Relaxed surfaces of GaInTi6 (P-6m2)

Miller indices refer to the conventional cell with roughly a = 5.7 Å, c = 4.7 Å. A slab's termination, or an adsorbate's site, needn't be the most stable one. Unless it was free, the lattice is the bulk crystal's, which may come from another functional.

A (0001) slab (3 Ga, 3 In and 18 Ti atoms), relaxed in PBEsol with the first 8 atoms held:
24
Lattice="5.7343 0 0 -2.8672 4.9661 0 0 0 26.3727" pbc="T T F"
Ti 1.424 0.822 12.019
Ti 4.31 0.822 12.019
Ga 0 3.311 12.019
Ti 2.867 3.322 12.019
Ti 0 1.687 14.354
In 2.867 1.655 14.354
Ti -1.406 4.123 14.354
Ti 1.406 4.123 14.354
Ti 1.445 0.834 7.383
Ti 4.29 0.834 7.383
Ga 0 3.311 7.39
Ti 2.867 3.298 7.383
Ti 0 1.67 9.638
Ti -1.421 4.131 9.638
Ti 1.421 4.131 9.638
In 2.867 1.655 9.696
Ga 0 3.311 16.618
Ti 1.439 0.831 16.753
Ti 4.295 0.831 16.753
Ti 2.867 3.304 16.753
Ti 0 1.77 18.849
Ti -1.335 4.081 18.849
Ti 1.335 4.081 18.849
In 2.867 1.655 19.313

A (10-10) slab (3 Ga, 3 In and 18 Ti atoms), relaxed in PBEsol with the first 8 atoms held:
24
Lattice="4.6691 0 0 0 5.7343 0 0 0 27.9741" pbc="T T F"
In 2.335 0 12.347
Ti 2.335 2.867 12.316
Ti 0 1.443 13.181
Ti 0 4.291 13.181
Ti 2.335 1.406 14.846
Ti 2.335 4.328 14.846
Ti 0 2.867 15.647
Ga 0 0 15.658
In 2.335 2.867 7.21
Ti 2.335 0 7.493
Ti 0 1.432 8.283
Ti 0 4.303 8.283
Ti 2.335 1.484 9.875
Ti 2.335 4.25 9.875
Ti 0 0 10.676
Ga 0 2.867 10.695
Ti 2.335 0 17.253
In 2.335 2.867 17.353
Ti 0 1.369 18.122
Ti 0 4.365 18.122
Ti 2.335 1.389 19.824
Ti 2.335 4.346 19.824
Ga 0 2.867 20.489
Ti 0 0 20.659

A (20-21) slab (5 Ga, 5 In and 30 Ti atoms), relaxed in PBEsol with the first 8 atoms held:
40
Lattice="5.7343 0 0 2.8672 10.5765 0 0 0 23.8582" pbc="T T F"
Ti 1.424 4.508 11.749
Ti 4.31 4.508 11.749
Ti 2.867 9.804 11.735
Ga 5.734 9.799 11.744
Ti 1.461 1.665 12.124
Ti 4.274 1.665 12.124
In 2.867 6.961 12.11
Ti 5.734 6.976 12.082
Ti 2.867 1.562 7.414
Ga 5.734 1.652 7.474
Ti 4.311 6.795 7.487
Ti 7.158 6.795 7.487
In 5.734 9.297 7.482
Ti 1.443 3.986 7.77
Ti 4.291 3.986 7.77
Ti 2.867 9.312 7.841
Ti 1.453 0.383 9.52
Ti 4.282 0.383 9.52
Ti 2.867 5.718 9.532
Ga 5.734 5.671 9.557
In 2.867 2.853 9.928
Ti 5.734 2.886 9.927
Ti 4.36 8.126 9.891
Ti 7.108 8.126 9.891
Ga 2.867 3.332 13.919
Ti 4.344 8.631 13.92
Ti 7.124 8.631 13.92
Ti 5.734 3.327 13.977
Ti 2.867 0.503 14.253
In 5.734 0.482 14.327
Ti 4.278 5.733 14.344
Ti 7.19 5.733 14.344
Ti 1.535 2.203 16.047
Ti 4.2 2.203 16.047
Ga 2.867 7.461 16.028
Ti 5.734 7.379 16.072
Ti 2.867 4.645 16.369
Ti 4.345 9.774 16.378
Ti 7.124 9.774 16.378
In 5.734 4.513 16.7

A (30-31) slab (7 Ga, 7 In and 42 Ti atoms), relaxed in PBEsol with the first 24 atoms held:
56
Lattice="5.7343 0 0 2.8672 14.8615 0 0 0 24.8855" pbc="T T F"
Ti 1.424 4.675 10.505
Ti 4.31 4.675 10.505
In 2.867 7.154 10.5
Ti 5.734 7.165 10.47
Ti 1.461 1.919 11.295
Ti 4.274 1.919 11.295
Ti 2.867 14.312 11.27
Ga 5.734 14.308 11.28
Ti 5.734 11.565 12.031
Ti 4.31 9.076 12.065
Ti 7.158 9.076 12.065
In 2.867 11.555 12.06
Ga 2.867 3.848 12.84
Ti 5.734 3.851 12.83
Ti 1.461 6.319 12.855
Ti 4.274 6.319 12.855
Ti 2.867 1.104 13.591
In 5.734 1.094 13.62
Ti 4.31 13.477 13.626
Ti 7.158 13.477 13.626
Ga 2.867 8.248 14.4
Ti 5.734 8.252 14.39
Ti 4.274 10.72 14.415
Ti 7.195 10.72 14.415
In 5.734 13.265 7.201
Ti 4.342 10.722 7.5
Ti 7.127 10.722 7.5
Ti 2.867 13.027 7.64
Ti 2.867 5.512 8.233
Ga 5.734 5.616 8.238
Ti 4.29 7.975 8.201
Ti 7.179 7.975 8.201
In 2.867 2.721 8.764
Ti 1.438 0.217 9.026
Ti 4.296 0.217 9.026
Ti 5.734 2.879 8.985
Ga 5.734 9.881 9.726
Ti 2.867 9.967 9.673
Ti 4.395 12.365 9.747
Ti 7.074 12.365 9.747
Ti 1.483 3.012 15.131
Ti 4.251 3.012 15.131
Ti 2.867 5.484 15.128
In 5.734 5.48 15.212
Ti 1.451 0.193 15.945
Ti 4.284 0.193 15.945
Ti 5.734 12.54 15.944
Ga 2.867 12.643 15.894
Ti 1.534 7.439 16.64
Ti 4.201 7.439 16.64
Ti 2.867 9.906 16.593
In 5.734 9.818 16.933
Ga 5.734 2.13 17.343
Ti 2.867 2.076 17.444
Ti 1.481 4.452 17.406
Ti 4.254 4.452 17.406
